Relaxed structures from a DFT study of interstitial H near the interface of Si4O5N2 on Si(001)

They can include metastable forms and reference structures, such as a clean host or a free molecule. Learned potentials proposed many of the starting structures, and made any amorphous part.

A periodic cell (H7N22O54Si154, net moment 1 μB), relaxed in r2SCAN:
237
Lattice="11.5491 0 0 0 11.5491 0 -0.5436 -0.5228 28.8671" pbc="T T T"
O 10.879 7.355 0.123
O 0.394 11.336 0.268
O 3.283 11.297 0.287
Si 10.305 11.423 0.498
Si 9.305 3.826 0.579
O 5.124 6.022 0.576
Si 4.53 7.529 0.639
Si 4.918 11.246 0.637
Si 2.193 3.547 0.67
Si 5.189 3.288 0.869
Si 9.466 7.455 1.046
Si 2.242 7.577 1.032
Si 1.834 11.338 1.109
Si 9.55 1.777 1.813
O 5.57 8.091 1.757
Si 5.464 5.254 2.04
Si 1.778 5.51 2.03
Si 9.535 9.597 1.967
Si 5.474 1.444 2.139
Si 1.826 1.812 2.226
Si 9.39 5.501 2.232
Si 5.527 9.658 2.279
Si 1.803 9.421 2.384
Si 7.574 1.715 3.258
Si 11.345 1.846 3.41
Si 11.401 5.55 3.442
Si 7.389 5.609 3.409
Si 7.602 9.65 3.394
Si 3.641 5.559 3.506
Si 11.326 9.452 3.52
Si 3.684 1.716 3.629
Si 3.683 9.553 3.733
Si 7.484 3.648 4.73
Si 7.497 7.606 4.711
Si 7.577 -0.068 4.822
Si 11.345 7.494 4.821
Si 11.355 11.442 4.791
Si 3.691 3.68 4.913
Si 11.37 3.689 4.864
Si 3.688 7.507 4.88
Si 3.639 11.436 5.048
Si 9.401 7.528 6.146
Si 9.47 -0.112 6.198
Si 1.739 3.678 6.237
Si 5.636 3.674 6.214
Si 9.403 3.695 6.161
Si 1.726 7.532 6.193
Si 5.635 7.552 6.185
Si 5.653 11.423 6.223
Si 1.666 11.426 6.254
Si 5.64 5.623 7.549
Si 9.417 5.622 7.539
Si 1.706 9.47 7.539
Si 5.614 9.479 7.55
Si 9.44 9.475 7.511
Si 1.722 1.776 7.609
Si 5.621 1.767 7.589
Si 9.448 1.79 7.569
Si 1.737 5.623 7.576
Si 3.677 1.752 8.919
Si 7.532 1.758 8.941
Si 3.692 5.633 8.914
Si 7.529 5.628 8.944
Si 11.351 5.627 8.927
Si 3.647 9.492 8.873
Si 7.535 9.489 8.909
Si 11.353 9.483 8.906
Si 11.361 1.777 8.955
Si -0.178 -0.161 10.313
Si 3.659 -0.168 10.283
Si 7.521 -0.161 10.318
Si -0.172 3.693 10.296
Si 3.683 3.677 10.258
Si 7.52 3.681 10.273
Si -0.175 7.584 10.272
Si 3.659 7.593 10.256
Si 7.531 7.58 10.277
Si 9.436 3.645 11.615
Si 1.774 3.656 11.635
Si 5.597 3.687 11.624
Si 1.749 7.559 11.649
Si 9.461 7.607 11.624
Si 5.584 7.66 11.604
Si 1.763 -0.169 11.683
Si 5.564 -0.159 11.658
Si 9.453 -0.153 11.681
Si 9.48 5.616 12.84
Si 5.54 5.697 12.842
Si 5.564 1.761 13.009
Si 1.759 5.589 12.958
Si 1.753 1.755 13.06
Si 9.443 1.761 13.054
Si 1.809 9.462 13.069
Si 5.617 9.525 13.104
Si 9.448 9.494 13.071
Si 7.514 5.777 14.045
Si -0.211 5.441 14.245
Si 3.699 5.675 14.306
Si -0.181 1.712 14.437
Si 7.477 1.731 14.379
Si 3.684 1.811 14.438
Si -0.146 9.419 14.387
Si 3.716 9.46 14.523
Si 7.556 9.625 14.513
Si 7.325 3.862 15.29
Si -0.119 7.369 15.522
Si 7.521 7.552 15.595
Si 3.62 3.808 15.742
Si -0.173 -0.241 15.796
Si 3.755 -0.104 15.818
Si -0.26 3.617 15.83
Si 3.737 7.477 15.87
Si 7.625 -0.014 16.047
Si 9.073 3.865 16.74
Si 5.623 4.448 16.807
Si 9.487 7.093 16.756
Si 1.691 6.878 16.918
Si 1.761 0.185 17.009
H 1.736 1.683 17.036
Si 1.709 4.378 17.046
Si 5.776 6.797 16.956
Si 5.598 -0.05 17.319
Si 9.688 -0.028 17.442
N 9.285 5.438 17.408
O 8.312 2.776 17.791
O 1.386 7.835 18.237
O 5.387 10.114 18.253
N 5.669 1.339 18.443
O 6.039 3.955 18.361
N 9.773 7.645 18.408
O 10.263 1.155 18.473
O 1.996 3.722 18.542
O 6.264 6.972 18.533
O 9.47 10.261 18.459
Si 6.91 2.606 18.607
Si 9.71 6.017 18.929
Si 1.861 -0.044 19.338
O 11.139 5.447 19.448
Si 9.39 8.953 19.401
N 3.572 -0.103 19.644
O 3.421 8.672 19.604
Si 4.44 9.941 19.583
Si 1.809 8.384 19.683
Si 4.558 1.321 19.797
N 1.058 1.499 19.939
Si 7.145 7.065 19.883
Si 10.875 1.357 19.975
Si 1.946 3.043 20.011
N 7.809 8.665 20.019
N 1.182 10.002 20.029
O 7.419 2.329 20.117
N 8.498 5.927 20.125
N 3.507 2.537 20.566
O 1.354 7.112 20.693
O 7.566 -0.302 20.817
O 10.557 0.019 20.813
Si 0.471 5.694 20.788
O 10.366 9.048 20.756
O 10.164 2.531 20.862
O 5.424 9.692 20.858
O 1.36 4.306 20.962
H 6.197 6.839 20.981
Si 7.033 9.746 21.069
Si -0.124 10.248 21.117
Si 7.063 1.192 21.235
N 5.385 1.166 21.358
Si 9.049 5.617 21.701
N 10.777 5.82 22.016
H 2.913 0.567 22.106
Si 3.901 1.646 22.075
Si 9.287 2.66 22.242
O 8.648 4.149 22.247
O 8.03 1.645 22.452
O 8.22 6.68 22.62
O 7.392 9.274 22.617
O 0.495 10.53 22.598
Si 7.381 7.834 23.331
O 10.228 2.418 23.529
O 5.847 7.362 23.511
O 3.987 2.104 23.645
H 1.525 5.145 23.671
Si 10.961 6.136 23.685
O 10.622 7.761 23.908
H 0.51 8.813 24.107
Si 1.03 10.942 24.096
H 6.927 4.512 24.227
N 0.87 5.542 24.332
O 3.314 7.968 24.31
O 2.506 0.032 24.35
O 9.714 5.484 24.534
O 0.046 0.519 24.709
Si 4.779 7.442 24.725
N 1.009 9.383 24.78
Si 3.585 1.109 24.911
Si 10.5 1.673 24.936
N 8.122 7.854 24.982
N 7.061 4.937 25.137
Si 9.876 8.415 25.201
O 4.9 0.312 25.438
Si 8.419 5.874 25.399
O 4.596 5.955 25.363
O 9.726 9.993 25.358
Si 2.237 8.469 25.457
O 9.176 0.977 25.581
N 5.427 8.549 25.86
O 10.993 2.807 25.963
Si 1.347 5.59 26.006
O 3.009 2.005 26.124
Si 7.061 8.87 26.128
N 7.245 10.572 26.061
Si 8.868 -0.46 26.245
Si 5.703 5.103 26.204
O 1.802 7.122 26.253
O 2.485 4.52 26.433
O 10.579 7.804 26.512
O 2.978 9.434 26.509
Si 5.889 -0.06 26.684
N 5.093 3.646 26.823
N -0.013 5.255 27.006
N 8.802 5.977 27.02
Si 3.385 3.304 27.051
Si 4.413 9.102 27.16
O 6.48 1.29 27.346
Si -0.382 3.598 27.355
O 6.252 6.043 27.411
Si 10.395 6.451 27.426
O 7.53 8.33 27.575
O 9.238 11.027 27.813
N 5.074 10.517 27.875
Si 6.075 2.746 27.984
Si 7.593 6.73 28.016
O 0.765 2.833 28.17
O 4.254 7.871 28.166
O 9.912 3.562 28.333
O 7.449 3.454 28.455
H 1.176 7.305 28.543
N 3.194 2.984 28.75

A periodic cell (H7N22O54Si154, charge -1), relaxed in r2SCAN:
237
Lattice="11.5491 0 0 0 11.5491 0 -0.5436 -0.5228 28.8671" pbc="T T T"
O 10.928 7.275 0.185
O 3.287 11.323 0.332
O 0.367 11.354 0.318
Si 10.273 11.431 0.539
Si 2.232 3.541 0.638
Si 9.312 3.831 0.603
O 5.175 6.013 0.603
Si 4.931 11.241 0.618
Si 4.587 7.52 0.651
Si 5.241 3.278 0.831
Si 9.467 7.435 0.98
Si 2.282 7.575 1.001
Si 1.827 11.345 1.123
Si 9.555 1.788 1.858
O 5.542 8.06 1.86
Si 5.483 5.228 2.05
Si 1.797 5.513 2.006
Si 9.538 9.563 1.96
Si 5.491 1.444 2.136
Si 1.838 1.824 2.231
Si 9.365 5.522 2.238
Si 5.52 9.657 2.287
Si 1.809 9.407 2.368
Si 7.575 1.711 3.285
Si 11.36 1.86 3.427
Si 7.387 5.605 3.436
Si 11.403 5.554 3.418
Si 7.605 9.646 3.391
Si 3.644 5.553 3.501
Si 11.33 9.445 3.508
Si 3.698 1.718 3.627
Si 3.673 9.561 3.737
Si 7.487 3.645 4.746
Si 7.488 7.61 4.715
Si 7.575 -0.079 4.828
Si 11.35 7.491 4.809
Si 11.361 11.438 4.782
Si 3.692 3.68 4.913
Si 11.376 3.707 4.864
Si 3.689 7.506 4.871
Si 3.634 11.442 5.05
Si 9.402 7.527 6.137
Si 1.741 3.681 6.24
Si 5.632 3.668 6.221
Si 9.409 3.696 6.166
Si 1.727 7.528 6.186
Si 5.627 7.552 6.189
Si 5.647 11.417 6.225
Si 9.474 11.434 6.194
Si 1.661 11.429 6.255
Si 9.409 5.625 7.542
Si 1.7 9.469 7.536
Si 9.438 9.472 7.512
Si 1.714 1.776 7.613
Si 5.613 1.759 7.595
Si 9.447 1.786 7.57
Si 1.737 5.625 7.581
Si 5.636 5.622 7.556
Si 5.604 9.476 7.557
Si 3.668 1.748 8.924
Si 7.526 1.753 8.941
Si 3.687 5.63 8.921
Si 11.344 5.628 8.927
Si 3.636 9.491 8.876
Si 7.529 9.485 8.909
Si 11.349 9.481 8.906
Si 11.355 1.775 8.96
Si 7.522 5.626 8.95
Si -0.186 -0.165 10.314
Si 3.645 -0.172 10.287
Si 7.513 -0.163 10.319
Si -0.187 3.692 10.296
Si 3.672 3.673 10.264
Si 7.509 3.675 10.273
Si -0.185 7.583 10.275
Si 3.648 7.593 10.259
Si 7.521 7.579 10.28
Si 9.422 3.639 11.616
Si 1.757 3.655 11.638
Si 5.588 3.68 11.63
Si 9.45 7.604 11.63
Si 5.572 7.659 11.61
Si 1.749 -0.174 11.692
Si 5.552 -0.163 11.661
Si 9.444 -0.158 11.684
Si 1.734 7.557 11.658
Si 9.463 5.608 12.839
Si 5.529 5.693 12.845
Si 5.548 1.753 13.018
Si 1.74 5.584 12.964
Si 1.729 1.753 13.064
Si 9.43 1.757 13.058
Si 1.786 9.459 13.085
Si 5.603 9.522 13.111
Si 9.433 9.493 13.077
Si 7.503 5.775 14.046
Si -0.233 5.428 14.245
Si 3.684 5.671 14.302
Si 7.465 1.716 14.382
Si 3.657 1.811 14.44
Si -0.172 9.416 14.405
Si -0.201 1.705 14.45
Si 3.7 9.458 14.527
Si 7.541 9.623 14.519
Si 7.307 3.851 15.278
Si -0.156 7.352 15.52
Si 7.517 7.549 15.597
Si 3.592 3.812 15.744
Si -0.203 -0.242 15.819
Si 3.716 -0.103 15.819
Si -0.282 3.614 15.843
Si 3.726 7.468 15.864
Si 7.608 -0.019 16.065
Si 9.04 3.853 16.745
Si 5.606 4.442 16.797
Si 9.467 7.075 16.794
Si 1.665 6.902 16.908
Si 1.729 0.167 17.033
H 1.71 1.665 17.025
Si 5.768 6.795 16.953
Si 1.687 4.379 17.073
Si 5.562 -0.043 17.313
N 9.233 5.422 17.404
Si 9.666 -0.055 17.499
O 8.279 2.746 17.767
O 1.352 7.963 18.13
O 5.345 10.106 18.2
O 6.024 3.947 18.34
N 5.629 1.34 18.427
N 9.759 7.604 18.432
O 1.993 3.673 18.526
O 6.265 6.965 18.506
O 9.462 10.203 18.459
O 10.216 1.105 18.55
Si 6.883 2.591 18.608
Si 9.661 5.966 18.958
Si 1.822 -0.057 19.373
O 11.106 5.374 19.39
Si 9.374 8.91 19.439
O 3.391 8.663 19.532
Si 4.407 9.929 19.545
N 3.542 -0.111 19.61
Si 1.775 8.382 19.635
Si 4.521 1.312 19.797
Si 7.117 7.028 19.899
N 1.025 1.481 19.952
Si 1.907 3.035 20.027
N 7.781 8.639 20.014
Si 10.846 1.317 20.059
O 7.388 2.309 20.106
N 8.442 5.877 20.128
N 1.164 9.99 20.057
O 1.329 7.061 20.518
N 3.468 2.515 20.571
O 7.535 -0.315 20.773
Si 0.394 5.689 20.77
O 10.358 9.02 20.773
O 5.394 9.689 20.801
O 10.584 -0.018 20.92
O 10.123 2.493 20.913
O 1.308 4.295 20.93
H 6.097 6.819 20.925
Si 7.001 9.73 21.061
Si 7.037 1.169 21.232
Si -0.115 10.185 21.203
N 5.355 1.147 21.342
Si 9 5.62 21.761
N 10.698 5.859 21.943
H 2.891 0.519 22.097
Si 3.87 1.609 22.079
O 8.565 4.132 22.25
Si 9.232 2.667 22.29
O 7.986 1.621 22.454
O 8.051 6.692 22.527
O 7.314 9.284 22.595
O 0.536 10.4 22.681
H 0.86 7.101 22.983
O 5.633 7.463 23.348
Si 7.229 7.824 23.314
O 3.957 2.046 23.647
O 10.148 2.421 23.582
Si -0.338 6.363 23.586
H 1.634 5.246 23.795
O 10.589 7.849 24.147
Si 0.99 10.891 24.189
H 7.173 4.384 24.311
O 3.24 8.077 24.347
O 2.491 -0.038 24.387
N 0.819 5.242 24.405
O 9.773 5.622 24.357
O 0.022 0.541 24.674
Si 4.724 7.509 24.684
Si 3.573 1.056 24.922
N 7.825 7.756 24.91
Si 10.46 1.672 24.971
N 7.212 4.956 25.144
N 0.88 9.477 25.137
Si 8.518 6.101 25.236
O 4.671 6.008 25.342
O 4.898 0.271 25.43
Si 10.888 8.779 25.402
Si 2.186 8.47 25.541
O 9.164 0.945 25.626
O 9.802 9.957 25.581
N 5.381 8.617 25.828
O 10.946 2.77 26.037
Si 1.343 5.501 25.989
Si 7.067 8.829 26.025
N 7.256 10.558 26.039
O 3.052 1.987 26.138
Si 5.821 5.136 26.128
O 1.83 7.041 26.21
Si 8.866 11.056 26.301
O 2.542 4.523 26.502
Si 5.913 -0.089 26.658
O 2.949 9.343 26.669
N 5.157 3.673 26.784
O 10.955 7.941 26.793
N 8.93 6.179 26.901
Si 3.455 3.309 27.024
N 0.03 5.241 27.073
Si 4.449 9.084 27.17
O 6.481 1.278 27.322
Si -0.38 3.608 27.384
O 6.34 6.016 27.404
Si 10.502 6.52 27.436
O 7.475 8.383 27.544
O 9.145 -0.451 27.908
Si 6.118 2.752 27.92
Si 7.675 6.791 27.894
N 5.079 10.53 27.886
O 0.768 2.801 28.185
O 4.406 7.878 28.233
O 9.964 3.594 28.438
O 7.491 3.418 28.455
H 1.226 7.309 28.515
N 3.239 2.97 28.742

A periodic cell (H7N22O54Si154, charge -1), relaxed in r2SCAN:
237
Lattice="11.5491 0 0 0 11.5491 0 -0.5436 -0.5228 28.8671" pbc="T T T"
O 10.927 7.282 0.221
O 0.333 11.34 0.312
O 3.226 11.277 0.283
Si 4.874 11.197 0.526
Si 10.243 11.424 0.521
Si 2.205 3.527 0.64
Si 9.296 3.823 0.611
O 5.098 6.007 0.571
Si 4.53 7.529 0.588
Si 5.216 3.274 0.841
Si 9.468 7.429 1.028
Si 2.24 7.569 0.996
Si 1.791 11.323 1.106
O 5.552 8.069 1.749
Si 9.539 1.777 1.854
Si 5.441 5.248 2.023
Si 1.768 5.505 2.004
Si 9.517 9.568 1.968
Si 5.459 1.404 2.089
Si 1.818 1.801 2.222
Si 5.5 9.649 2.22
Si 9.335 5.505 2.259
Si 1.779 9.397 2.368
Si 7.541 1.701 3.261
Si 11.345 1.847 3.425
Si 11.382 5.541 3.425
Si 7.346 5.611 3.427
Si 7.569 9.646 3.373
Si 3.62 5.553 3.493
Si 11.308 9.447 3.516
Si 3.688 1.7 3.606
Si 3.668 9.549 3.704
Si 7.462 3.641 4.727
Si 7.465 7.614 4.707
Si 7.556 -0.08 4.816
Si 11.333 7.487 4.808
Si 11.35 11.436 4.79
Si 3.683 3.67 4.895
Si 11.365 3.694 4.866
Si 3.676 7.507 4.861
Si 3.628 11.427 5.032
Si 9.384 7.529 6.133
Si 1.737 3.675 6.233
Si 5.618 3.666 6.214
Si 9.39 3.694 6.155
Si 1.717 7.531 6.181
Si 5.612 7.555 6.187
Si 5.636 11.418 6.22
Si 9.456 11.434 6.189
Si 1.661 11.425 6.25
Si 9.4 5.625 7.536
Si 1.697 9.47 7.537
Si 9.43 9.474 7.511
Si 1.716 1.774 7.61
Si 5.608 1.761 7.593
Si 9.437 1.788 7.567
Si 1.735 5.625 7.573
Si 5.629 5.623 7.551
Si 5.599 9.479 7.557
Si 3.667 1.754 8.927
Si 7.522 1.76 8.945
Si 3.684 5.635 8.92
Si 7.518 5.63 8.949
Si 11.342 5.632 8.921
Si 3.635 9.498 8.879
Si 7.524 9.49 8.913
Si 11.346 9.486 8.906
Si 11.353 1.779 8.955
Si -0.182 -0.158 10.315
Si 3.652 -0.165 10.292
Si 7.516 -0.157 10.325
Si -0.181 3.698 10.294
Si 3.676 3.681 10.266
Si 7.513 3.684 10.28
Si -0.181 7.587 10.274
Si 3.652 7.599 10.26
Si 7.523 7.584 10.284
Si 1.765 3.666 11.642
Si 5.59 3.693 11.636
Si 9.432 3.652 11.621
Si 9.457 7.613 11.633
Si 5.577 7.668 11.616
Si 1.758 -0.163 11.695
Si 5.56 -0.152 11.672
Si 9.45 -0.147 11.688
Si 1.741 7.567 11.661
Si 9.48 5.623 12.85
Si 5.535 5.705 12.856
Si 5.562 1.769 13.029
Si 1.756 5.596 12.972
Si 1.746 1.765 13.069
Si 9.443 1.77 13.063
Si 1.803 9.471 13.089
Si 5.614 9.532 13.122
Si 9.448 9.502 13.082
Si 7.514 5.79 14.05
Si -0.212 5.453 14.259
Si 3.696 5.687 14.323
Si 7.482 1.742 14.393
Si -0.152 9.434 14.41
Si -0.183 1.72 14.452
Si 3.674 1.822 14.453
Si 3.714 9.47 14.542
Si 7.558 9.638 14.526
Si 7.336 3.879 15.3
Si -0.117 7.379 15.539
Si 7.536 7.561 15.603
Si -0.177 -0.224 15.826
Si 3.738 -0.091 15.836
Si -0.256 3.628 15.844
Si 3.618 3.824 15.762
Si 3.744 7.486 15.894
Si 7.629 0.003 16.069
Si 9.081 3.884 16.76
Si 5.632 4.462 16.818
Si 9.498 7.106 16.79
H 1.734 1.679 17.049
Si 5.798 6.815 16.98
Si 1.69 6.906 16.952
Si 1.752 0.18 17.052
Si 1.708 4.39 17.081
Si 5.591 -0.028 17.328
N 9.316 5.449 17.425
Si 9.691 -0.017 17.498
O 8.312 2.777 17.777
O 1.382 7.887 18.24
O 5.389 10.126 18.229
N 5.659 1.363 18.433
O 6.056 3.968 18.361
N 9.789 7.663 18.42
O 10.255 1.149 18.538
O 6.322 6.984 18.529
O 9.47 10.257 18.477
Si 6.916 2.61 18.615
O 1.988 3.71 18.553
Si 9.736 6.033 18.962
Si 1.859 -0.043 19.395
Si 9.4 8.957 19.445
O 11.168 5.476 19.478
N 3.58 -0.089 19.62
O 3.439 8.686 19.563
Si 4.454 9.955 19.576
Si 1.831 8.397 19.709
Si 4.553 1.339 19.805
Si 7.174 7.068 19.92
N 1.056 1.501 19.969
Si 1.936 3.053 20.045
N 7.816 8.68 20.044
Si 10.876 1.34 20.054
O 7.432 2.315 20.106
N 8.532 5.944 20.138
N 1.208 10.007 20.091
N 3.498 2.54 20.574
O 1.406 7.112 20.678
O 7.575 -0.291 20.843
Si 0.481 5.728 20.846
O 10.395 9.037 20.771
O 5.434 9.718 20.838
O 10.595 -0.005 20.885
O 10.164 2.514 20.922
O 1.357 4.316 20.974
H 6.182 6.82 20.963
Si 7.037 9.752 21.117
Si -0.094 10.216 21.216
N 5.384 1.183 21.349
Si 7.063 1.2 21.252
Si 9.095 5.686 21.747
H 2.93 0.527 22.085
Si 3.892 1.63 22.088
N 10.814 5.921 22.065
O 8.652 4.202 22.21
Si 9.259 2.713 22.286
O 7.995 1.698 22.468
O 8.242 6.782 22.552
O 7.348 9.294 22.651
O 0.512 10.447 22.695
O 5.807 7.3 23.355
Si 7.337 7.827 23.361
O 3.949 2.077 23.65
O 10.134 2.499 23.607
H 1.555 5.258 23.711
Si 10.992 6.189 23.792
H 1.354 7.7 23.92
O 3.454 8.034 24.128
O 10.653 7.747 24.193
Si 0.938 10.939 24.23
O 2.449 0.011 24.34
H 7.132 4.371 24.377
N 0.79 5.289 24.379
O 9.672 5.49 24.477
Si 4.824 7.431 24.641
O -0.006 0.627 24.667
Si 3.559 1.044 24.901
Si 10.408 1.708 24.985
N 7.894 7.733 24.974
Si 2.102 8.311 25.095
N 7.18 4.91 25.23
N 0.801 9.586 25.196
O 4.904 0.256 25.349
O 4.669 5.949 25.344
Si 8.44 6.067 25.357
Si 10.891 8.8 25.42
O 9.723 9.915 25.545
O 9.116 0.935 25.595
N 5.434 8.519 25.82
Si 1.366 5.518 25.991
O 10.847 2.804 26.072
Si 7.076 8.8 26.078
N 7.226 10.529 26.052
O 3.061 1.93 26.158
Si 5.779 5.11 26.191
O 1.921 7.009 26.152
O 2.935 9.257 26.274
Si 8.832 11.043 26.279
O 2.496 4.442 26.448
Si 5.854 -0.131 26.621
N 5.127 3.642 26.818
O 10.922 7.939 26.803
Si 3.428 3.266 27.029
N 8.91 6.147 26.989
Si 4.313 9.035 27.001
N 0.027 5.26 27.058
O 6.403 1.224 27.334
Si -0.403 3.636 27.406
O 6.316 6.005 27.458
Si 10.496 6.531 27.472
O 7.479 8.37 27.604
N 4.952 10.479 27.777
O 9.137 -0.449 27.883
Si 6.094 2.707 27.935
Si 7.648 6.78 27.97
O 4.227 7.888 28.148
O 0.746 2.802 28.178
O 7.499 3.346 28.426
O 9.974 3.66 28.499
H 1.201 7.308 28.502
N 3.211 2.951 28.747

A periodic cell (H7N22O54Si154, charge -1), relaxed in r2SCAN:
237
Lattice="11.5491 0 0 0 11.5491 0 -0.5436 -0.5228 28.8671" pbc="T T T"
O 10.867 7.316 0.179
O 3.282 11.33 0.341
O 0.371 11.356 0.311
Si 10.275 11.429 0.508
Si 9.264 3.843 0.566
O 5.099 6.024 0.592
Si 4.926 11.257 0.631
Si 2.16 3.554 0.671
Si 4.538 7.543 0.65
Si 5.151 3.27 0.832
Si 9.426 7.466 1.018
Si 2.242 7.592 1.028
Si 1.821 11.354 1.131
Si 9.542 1.796 1.821
O 5.532 8.07 1.834
Si 5.439 5.232 2.029
Si 1.775 5.527 2.033
Si 9.532 9.592 1.974
Si 5.468 1.454 2.146
Si 1.818 1.825 2.249
Si 9.366 5.52 2.223
Si 5.518 9.661 2.283
Si 1.799 9.426 2.389
Si 7.568 1.718 3.27
Si 11.335 1.859 3.421
Si 7.37 5.595 3.405
Si 11.386 5.56 3.431
Si 7.596 9.652 3.394
Si 3.633 5.561 3.512
Si 11.321 9.458 3.521
Si 3.682 1.719 3.64
Si 3.676 9.566 3.74
Si 7.485 3.648 4.734
Si 7.487 7.601 4.698
Si 7.57 -0.069 4.823
Si 11.346 7.499 4.814
Si 11.353 11.448 4.79
Si 3.69 3.684 4.918
Si 11.368 3.704 4.863
Si 3.689 7.513 4.875
Si 3.633 11.443 5.058
Si 9.398 7.529 6.132
Si 9.468 -0.11 6.193
Si 1.739 3.68 6.239
Si 5.636 3.669 6.216
Si 9.405 3.699 6.162
Si 1.729 7.534 6.188
Si 5.635 7.552 6.182
Si 5.65 11.422 6.226
Si 1.66 11.432 6.258
Si 5.648 5.624 7.549
Si 9.418 5.627 7.536
Si 1.71 9.472 7.539
Si 9.444 9.474 7.507
Si 1.725 1.778 7.615
Si 5.624 1.763 7.593
Si 9.454 1.79 7.567
Si 1.745 5.627 7.577
Si 5.618 9.476 7.552
Si 3.683 1.749 8.924
Si 7.539 1.754 8.937
Si 3.7 5.63 8.914
Si 7.536 5.628 8.942
Si 11.355 5.629 8.921
Si 3.653 9.493 8.873
Si 7.542 9.487 8.906
Si 11.358 9.481 8.902
Si 11.366 1.776 8.956
Si -0.167 -0.165 10.309
Si 3.675 -0.172 10.289
Si 7.535 -0.162 10.315
Si -0.167 3.694 10.288
Si 3.695 3.675 10.259
Si 7.532 3.677 10.262
Si -0.166 7.583 10.269
Si 3.671 7.591 10.254
Si 7.544 7.579 10.271
Si 9.444 3.639 11.604
Si 1.78 3.655 11.63
Si 5.617 3.685 11.618
Si 9.473 7.6 11.624
Si 5.602 7.657 11.601
Si 1.774 -0.176 11.684
Si 5.588 -0.16 11.666
Si 9.466 -0.158 11.68
Si 1.757 7.554 11.65
Si 9.493 5.603 12.83
Si 5.57 5.692 12.836
Si 5.593 1.767 13.013
Si 9.463 1.762 13.047
Si 1.769 5.581 12.957
Si 1.761 1.752 13.053
Si 1.819 9.456 13.075
Si 5.646 9.515 13.107
Si 9.463 9.488 13.067
Si 7.542 5.774 14.048
Si -0.206 5.415 14.236
Si 3.725 5.67 14.281
Si -0.168 1.701 14.437
Si 7.511 1.739 14.384
Si 3.699 1.817 14.419
Si -0.142 9.404 14.39
Si 3.741 9.454 14.509
Si 7.585 9.608 14.524
Si 7.381 3.87 15.311
Si -0.122 7.339 15.501
Si 7.585 7.53 15.614
Si 3.638 3.816 15.724
Si -0.17 -0.252 15.797
Si 3.771 -0.1 15.786
Si -0.234 3.603 15.839
Si 3.775 7.463 15.84
Si 7.651 -0.012 16.043
Si 9.117 3.864 16.793
Si 5.647 4.438 16.796
Si 9.541 7.051 16.833
H 1.748 1.67 16.946
Si 5.81 6.791 16.94
Si 1.712 6.91 16.875
Si 1.778 0.172 16.973
Si 1.74 4.38 17.063
Si 5.612 -0.034 17.29
Si 9.698 -0.055 17.476
N 9.394 5.406 17.484
O 8.326 2.752 17.786
O 1.399 8.036 18.028
O 5.407 10.111 18.168
O 6.062 3.947 18.342
N 5.679 1.339 18.413
N 9.836 7.628 18.445
O 9.464 10.216 18.443
O 10.24 1.099 18.531
O 2.084 3.644 18.485
O 6.309 6.96 18.495
Si 6.922 2.592 18.611
Si 9.825 6.002 19.039
Si 1.858 -0.044 19.3
O 3.41 8.696 19.449
Si 9.409 8.929 19.431
Si 4.44 9.936 19.494
N 3.58 -0.108 19.557
O -0.332 5.482 19.615
Si 1.782 8.445 19.553
Si 4.558 1.304 19.776
N 1.054 1.447 19.88
Si 7.169 7.036 19.877
Si 10.882 1.316 20.034
Si 1.924 2.987 19.979
N 7.814 8.646 20.003
N 1.171 10.043 19.975
O 7.409 2.299 20.115
N 8.512 5.921 20.133
N 3.495 2.485 20.54
O 1.269 7.256 20.481
O 7.562 -0.33 20.802
O 10.373 9.055 20.771
O 5.41 9.681 20.765
O 10.623 0.006 20.938
O 10.138 2.485 20.883
O 1.226 4.097 20.895
H 6.155 6.819 20.91
Si 7.01 9.715 21.049
Si 0.609 5.721 21.053
Si 7.054 1.156 21.237
Si -0.073 10.201 21.155
N 5.373 1.127 21.339
Si 8.998 5.629 21.754
Si 3.873 1.59 22.047
H 2.903 0.489 22.07
N 10.678 5.873 22.095
O 8.584 4.127 22.222
H 1.58 5.899 22.176
Si 9.25 2.662 22.251
O 8.007 1.618 22.456
O 8.016 6.629 22.596
O 7.279 9.235 22.59
O 0.587 10.348 22.646
Si 7.177 7.789 23.32
O 5.581 7.429 23.383
O 3.933 2.03 23.624
O 10.162 2.446 23.562
H 1.476 5.405 23.695
Si 10.888 6.164 23.761
O 10.67 7.768 24.076
Si 0.992 10.868 24.149
O 2.49 -0.072 24.386
H 7.028 4.386 24.372
N 0.767 5.481 24.424
O 3.166 8.075 24.372
O 9.605 5.519 24.547
O 0.016 0.52 24.606
Si 4.656 7.518 24.704
Si 3.55 1.054 24.903
Si 10.479 1.664 24.929
N 7.772 7.749 24.936
N 0.834 9.466 25.128
N 7.06 4.953 25.208
Si 8.329 6.094 25.349
Si 10.851 8.752 25.344
O 4.883 0.298 25.437
O 4.553 6.037 25.402
O 9.746 9.92 25.47
O 9.193 0.936 25.611
Si 2.147 8.496 25.585
N 5.328 8.641 25.828
O 11.018 2.759 25.982
Si 1.295 5.573 26.036
Si 7.013 8.847 26.039
N 7.237 10.572 26.034
O 2.993 1.979 26.115
Si 5.684 5.157 26.195
O 1.82 7.085 26.322
Si 8.866 11.037 26.253
O 2.432 4.499 26.478
Si 5.901 -0.059 26.661
O 10.851 7.902 26.723
O 2.913 9.416 26.666
N 5.053 3.682 26.819
Si 3.359 3.294 27.025
N 8.806 6.177 26.981
N -0.054 5.251 27.061
Si 4.408 9.129 27.176
O 6.471 1.315 27.315
Si -0.438 3.6 27.348
O 6.235 6.053 27.448
Si 10.402 6.516 27.443
O 7.394 8.406 27.568
Si 6.034 2.761 27.943
N 5.066 10.561 27.889
O 9.184 11.036 27.854
Si 7.565 6.824 27.972
O 0.653 2.828 28.249
O 4.33 7.919 28.233
O 9.803 3.542 28.264
O 7.36 3.471 28.537
H 1.156 7.323 28.554
N 3.145 2.961 28.74
